Relaxed structures: Pm-3m LiTl(100) on Fd-3m ScNi2(100)

2 cells of LiTl(100) on 1 of ScNi2(100), with [01-1] along [011]; the film is strained by −0.3% and −0.3% in the plane and +0.5% along its normal. The learned potential PET-MAD placed the film on the substrate, for up to three pairs of terminations. DFT then relaxed up to 6 Å on each side of the interface, with the rest of the substrate held and the rest of the film rigid, and the same atoms of each slab alone.

The interface (8 Li, 14 Ni, 7 Sc and 8 Tl atoms), relaxed in r2SCAN+rVV10:
37
Lattice="4.835 0 0 0 4.835 0 0 0 38.4" pbc="T T F"
Sc 2.417 4.831 6.991
Ni 0.003 1.257 7.79
Ni 0.004 3.576 7.792
Sc 2.417 2.415 8.706
Ni 1.211 0 9.418
Ni 3.619 0 9.414
Sc 0 2.418 10.344
Ni 2.419 1.202 11.154
Ni 2.419 3.632 11.154
Sc 0 0.001 12.02
Ni 1.209 2.417 12.85
Ni 3.624 2.417 12.849
Sc 2.411 4.834 13.716
Ni 0.001 1.21 14.544
Ni 0.001 3.622 14.544
Sc 2.425 2.416 15.441
Ni 1.188 4.833 16.214
Ni 3.605 4.833 16.182
Sc 0.022 2.415 17.257
Ni 2.425 1.194 17.846
Ni 2.426 3.637 17.846
Tl 0.348 4.832 19.212
Tl 3.139 2.414 19.998
Li 0.69 2.408 21.411
Li 3.11 4.83 21.451
Tl 0.703 4.826 23.2
Tl 3.047 2.41 23.251
Li 0.653 2.409 25.09
Li 3.071 4.827 25.09
Tl 3.071 2.409 26.814
Tl 0.653 4.827 26.814
Li 0.652 2.412 28.482
Li 3.069 4.829 28.482
Tl 3.062 2.41 30.198
Tl 0.644 4.828 30.198
Li 0.642 2.41 31.676
Li 3.059 4.827 31.676

The strained slab of Pm-3m LiTl(100) alone (8 Li and 8 Tl atoms), relaxed in r2SCAN+rVV10:
16
Lattice="4.835 0 0 0 4.835 0 0 0 25.6" pbc="T T F"
Tl 3.051 2.402 6.909
Tl 0.634 4.819 6.91
Li 0.636 2.405 8.737
Li 3.052 4.82 8.74
Tl 3.055 2.403 10.349
Tl 0.637 4.823 10.349
Li 0.642 2.405 12.101
Li 3.059 4.823 12.101
Tl 3.059 2.405 13.825
Tl 0.642 4.823 13.825
Li 0.64 2.408 15.493
Li 3.057 4.826 15.493
Tl 3.05 2.407 17.209
Tl 0.633 4.824 17.209
Li 0.63 2.406 18.687
Li 3.048 4.824 18.687

The interface (8 Li, 14 Ni, 7 Sc and 8 Tl atoms), relaxed in r2SCAN+rVV10:
37
Lattice="4.835 0 0 0 4.835 0 0 0 38.4" pbc="T T F"
Ni 4.834 3.244 7.123
Sc 2.417 2.343 7.579
Ni 1.175 0.001 8.437
Ni 3.652 0 8.438
Sc 4.834 2.349 9.336
Ni 2.415 1.216 10.1
Ni 2.415 3.637 10.104
Sc 0 4.809 10.981
Ni 1.214 2.417 11.83
Ni 3.617 2.417 11.826
Sc 2.418 0 12.669
Ni 4.834 1.205 13.513
Ni 4.834 3.631 13.518
Sc 2.423 2.418 14.376
Ni 1.21 0.002 15.22
Ni 3.625 0.002 15.226
Sc 0.03 2.419 16.027
Ni 2.448 1.226 16.897
Ni 2.449 3.612 16.895
Sc 0.182 0.002 17.763
Ni 3.74 2.42 18.457
Tl 1.205 2.42 19.446
Tl 2.953 0.003 19.755
Li 0.6 0.002 21.278
Li 3.506 2.42 21.263
Tl 0.96 2.419 23.026
Tl 3.19 0.002 23.056
Li 0.873 0.002 24.874
Li 3.29 2.419 24.874
Tl 3.29 0.002 26.598
Tl 0.873 2.419 26.598
Li 0.871 0.005 28.266
Li 3.288 2.422 28.266
Tl 3.281 0.003 29.981
Tl 0.864 2.421 29.981
Li 0.861 0.003 31.46
Li 3.279 2.42 31.46

The interface (8 Li, 14 Ni, 7 Sc and 8 Tl atoms), relaxed in r2SCAN+rVV10:
37
Lattice="4.835 0 0 0 4.835 0 0 0 38.4" pbc="T T F"
Ni 0.001 1.256 7.15
Ni 0 3.581 7.152
Sc 2.417 2.417 7.707
Ni 1.211 0.001 8.721
Ni 3.624 0.001 8.722
Sc 0.001 2.417 9.497
Ni 2.419 1.217 10.374
Ni 2.418 3.616 10.374
Sc 0.001 4.835 11.208
Ni 1.209 2.418 12.072
Ni 3.626 2.418 12.072
Sc 2.419 4.834 12.904
Ni 0.004 1.191 13.772
Ni 0.004 3.635 13.774
Sc 2.422 2.416 14.597
Ni 1.226 4.829 15.508
Ni 3.601 4.829 15.492
Sc 0.009 2.403 16.171
Ni 2.429 1.249 17.22
Ni 2.428 3.564 17.212
Sc 4.808 4.818 17.852
Tl 4.356 2.397 19.415
Tl 2.277 4.809 19.674
Li 4.656 4.804 21.247
Li 1.924 2.383 21.308
Tl 4.411 2.382 22.984
Tl 2.135 4.797 23.008
Li 2.067 2.38 24.782
Li 4.485 4.797 24.782
Tl 4.485 2.38 26.506
Tl 2.067 4.797 26.506
Li 2.066 2.382 28.174
Li 4.483 4.8 28.174
Tl 4.476 2.381 29.89
Tl 2.058 4.798 29.89
Li 2.056 2.381 31.368
Li 4.474 4.798 31.368
